Relaxed structures: Pnma PtSi(100) on P-6m2 NbN(10-10)

4 cells of PtSi(100) on 10 of NbN(10-10), with [001] along [1-210]; the film is strained by −0.4% and −0.6% in the plane and +0.7% along its normal. The learned potential PET-MAD placed the film on the substrate, for up to three pairs of terminations. DFT then relaxed up to 6 Å on each side of the interface, with the rest of the substrate held and the rest of the film rigid, and the same atoms of each slab alone.

The interface (50 N, 50 Nb, 40 Pt and 40 Si atoms), relaxed in r2SCAN+rVV10:
180
Lattice="0 5.8961 0 -14.3638 0 0 0 0 40.32" pbc="T T F"
Nb -11.491 2.946 7.346
Nb -8.619 2.946 7.346
Nb -5.746 2.946 7.346
Nb -2.873 2.946 7.346
Nb 0 2.946 7.346
Nb -11.491 5.895 7.346
Nb -8.619 5.895 7.346
Nb -5.746 5.895 7.346
Nb -2.873 5.895 7.346
Nb 0 5.895 7.346
N -12.93 1.471 8.188
N -10.057 1.471 8.188
N -7.184 1.471 8.188
N -4.311 1.471 8.188
N -1.439 1.471 8.188
N -12.93 4.419 8.188
N -10.057 4.419 8.188
N -7.184 4.419 8.188
N -4.311 4.419 8.188
N -1.439 4.419 8.188
Nb -11.492 1.473 9.872
Nb -8.619 1.473 9.872
Nb -5.747 1.473 9.872
Nb -2.874 1.473 9.872
Nb -0.001 1.473 9.872
Nb -11.492 4.421 9.872
Nb -8.619 4.421 9.872
Nb -5.747 4.421 9.872
Nb -2.874 4.421 9.872
Nb -0.001 4.421 9.872
N -12.93 2.947 10.733
N -10.057 2.947 10.733
N -7.185 2.947 10.733
N -4.312 2.947 10.733
N -1.439 2.947 10.733
N -12.93 5.895 10.733
N -10.057 5.895 10.733
N -7.185 5.895 10.733
N -4.312 5.895 10.733
N -1.439 5.895 10.733
Nb -11.491 0 12.437
Nb -8.618 0 12.437
Nb -5.745 0 12.437
Nb -2.873 0 12.437
Nb 0 0 12.437
Nb -11.491 2.948 12.437
Nb -8.618 2.948 12.437
Nb -5.745 2.948 12.437
Nb -2.873 2.948 12.437
Nb 0 2.948 12.437
N -12.927 1.474 13.288
N -10.055 1.474 13.288
N -7.182 1.474 13.288
N -4.309 1.474 13.288
N -1.436 1.474 13.288
N -12.927 4.422 13.288
N -10.055 4.422 13.288
N -7.182 4.422 13.288
N -4.309 4.422 13.288
N -1.436 4.422 13.288
Nb -14.36 1.472 15.003
Nb -11.491 1.471 15.008
Nb -8.622 1.472 15.003
Nb -5.75 1.476 14.975
Nb -2.868 1.476 14.975
Nb -14.362 4.418 15.011
Nb -11.491 4.414 15.014
Nb -8.62 4.419 15.01
Nb -5.747 4.429 14.977
Nb -2.871 4.429 14.978
N -4.309 0.023 15.805
N -4.309 2.948 15.799
N -7.185 2.955 15.84
N -1.433 2.955 15.841
N -7.188 5.889 15.847
N -1.431 5.888 15.848
N -12.927 2.951 15.869
N -10.055 2.951 15.869
N -12.925 5.881 15.864
N -10.057 5.881 15.864
Nb -5.717 0.029 17.549
Nb -2.901 0.028 17.55
Nb -5.714 2.929 17.513
Nb -2.905 2.929 17.515
Nb -11.491 0.037 17.584
Nb -8.592 0.044 17.592
Nb -0.026 0.044 17.593
Nb -11.491 2.898 17.617
Nb -8.585 2.896 17.603
Nb -0.033 2.896 17.605
N -4.31 4.483 18.066
N -12.934 1.452 18.154
N -10.048 1.453 18.153
N -7.179 1.467 18.162
N -4.309 1.5 18.198
N -1.44 1.466 18.163
N -12.962 4.407 18.332
N -10.02 4.408 18.331
N -7.075 4.419 18.306
N -1.544 4.417 18.309
Si -6.396 4.162 19.949
Si -2.218 4.152 19.953
Si -13.16 4.188 20.062
Si -9.816 4.193 20.06
Pt -4.324 2.715 20.241
Pt -11.486 2.838 20.989
Pt -0.527 2.85 20.971
Pt -8.089 2.853 20.959
Pt -5.974 0.321 21.135
Pt -2.627 0.32 21.134
Pt -13.278 0.42 21.139
Pt -9.688 0.42 21.142
Si -4.301 4.645 21.642
Si -11.482 5.073 22.005
Si -7.874 5.084 21.958
Si -0.725 5.084 21.959
Si -6.019 2.142 22.726
Si -2.53 2.137 22.735
Si -13.262 2.158 22.856
Si -9.667 2.159 22.857
Pt -4.275 3.509 23.742
Pt -7.828 3.489 23.822
Pt -0.722 3.494 23.831
Pt -11.461 3.503 23.862
Pt -13.262 5.778 23.974
Pt -9.646 5.775 23.974
Pt -6.09 5.779 23.953
Pt -2.459 5.78 23.953
Si -11.456 1.202 24.823
Si -7.848 1.222 24.808
Si -4.277 1.222 24.765
Si -0.703 1.221 24.81
Si -13.258 4.117 25.674
Si -9.667 4.117 25.674
Si -6.076 4.117 25.674
Si -2.485 4.117 25.674
Pt -11.463 2.791 26.638
Pt -7.872 2.791 26.638
Pt -4.281 2.791 26.638
Pt -0.69 2.791 26.638
Pt -13.258 0.518 26.701
Pt -9.667 0.518 26.701
Pt -6.076 0.518 26.701
Pt -2.485 0.518 26.701
Si -11.463 5.088 27.667
Si -7.872 5.088 27.667
Si -4.281 5.088 27.667
Si -0.69 5.088 27.667
Si -13.264 2.093 28.542
Si -9.673 2.093 28.542
Si -6.082 2.093 28.542
Si -2.491 2.093 28.542
Pt -11.47 3.435 29.42
Pt -7.879 3.435 29.42
Pt -4.288 3.435 29.42
Pt -0.697 3.435 29.42
Pt -13.264 5.702 29.511
Pt -9.673 5.702 29.511
Pt -6.082 5.702 29.511
Pt -2.491 5.702 29.511
Si -11.467 1.159 30.561
Si -7.876 1.159 30.561
Si -4.285 1.159 30.561
Si -0.694 1.159 30.561
Si -13.264 4.147 31.407
Si -9.673 4.147 31.407
Si -6.082 4.147 31.407
Si -2.491 4.147 31.407
Pt -11.47 2.887 32.252
Pt -7.879 2.887 32.252
Pt -4.288 2.887 32.252
Pt -0.697 2.887 32.252
Pt -13.268 0.51 32.362
Pt -9.677 0.51 32.362
Pt -6.086 0.51 32.362
Pt -2.495 0.51 32.362
Si -11.472 5.107 33.183
Si -7.881 5.107 33.183
Si -4.29 5.107 33.183
Si -0.699 5.107 33.183

The strained slab of Pnma PtSi(100) alone (40 Pt and 40 Si atoms), relaxed in r2SCAN+rVV10:
80
Lattice="0 5.8961 0 -14.3638 0 0 0 0 26.88" pbc="T T F"
Si -13.287 4.323 6.863
Si -9.696 4.324 6.862
Si -6.105 4.324 6.862
Si -2.514 4.323 6.862
Pt -11.492 3.004 7.703
Pt -7.901 3.004 7.703
Pt -4.31 3.004 7.703
Pt -0.719 3.004 7.703
Pt -13.286 0.608 7.897
Pt -9.695 0.608 7.897
Pt -6.104 0.608 7.897
Pt -2.513 0.608 7.897
Si -11.49 5.237 8.703
Si -7.899 5.237 8.703
Si -4.308 5.237 8.703
Si -0.718 5.238 8.703
Si -13.279 2.4 9.532
Si -9.688 2.4 9.532
Si -6.097 2.4 9.532
Si -2.506 2.4 9.532
Pt -11.48 3.751 10.607
Pt -7.889 3.751 10.607
Pt -4.298 3.751 10.607
Pt -0.708 3.751 10.607
Pt -13.274 0.122 10.713
Pt -9.683 0.122 10.713
Pt -6.092 0.122 10.713
Pt -2.501 0.122 10.713
Si -11.48 1.456 11.569
Si -7.889 1.456 11.569
Si -4.298 1.456 11.569
Si -0.707 1.456 11.569
Si -13.278 4.345 12.442
Si -9.687 4.345 12.442
Si -6.096 4.345 12.442
Si -2.505 4.345 12.442
Pt -11.482 3.019 13.407
Pt -7.891 3.019 13.407
Pt -4.3 3.019 13.407
Pt -0.709 3.019 13.407
Pt -13.278 0.746 13.47
Pt -9.687 0.746 13.47
Pt -6.096 0.746 13.47
Pt -2.505 0.746 13.47
Si -11.482 5.315 14.435
Si -7.891 5.315 14.435
Si -4.3 5.315 14.435
Si -0.709 5.315 14.435
Si -13.283 2.321 15.311
Si -9.692 2.321 15.311
Si -6.101 2.321 15.311
Si -2.51 2.321 15.311
Pt -11.489 3.663 16.189
Pt -7.899 3.663 16.189
Pt -4.308 3.663 16.189
Pt -0.717 3.663 16.189
Pt -13.283 0.034 16.279
Pt -9.692 0.034 16.279
Pt -6.101 0.034 16.279
Pt -2.51 0.034 16.279
Si -11.486 1.386 17.329
Si -7.895 1.386 17.329
Si -4.305 1.386 17.329
Si -0.714 1.386 17.329
Si -13.283 4.375 18.175
Si -9.692 4.375 18.175
Si -6.101 4.375 18.175
Si -2.51 4.375 18.175
Pt -11.489 3.114 19.021
Pt -7.899 3.114 19.021
Pt -4.308 3.114 19.021
Pt -0.717 3.114 19.021
Pt -13.287 0.738 19.13
Pt -9.697 0.738 19.13
Pt -6.106 0.738 19.13
Pt -2.515 0.738 19.13
Si -11.491 5.335 19.951
Si -7.9 5.335 19.951
Si -4.309 5.335 19.951
Si -0.719 5.335 19.951
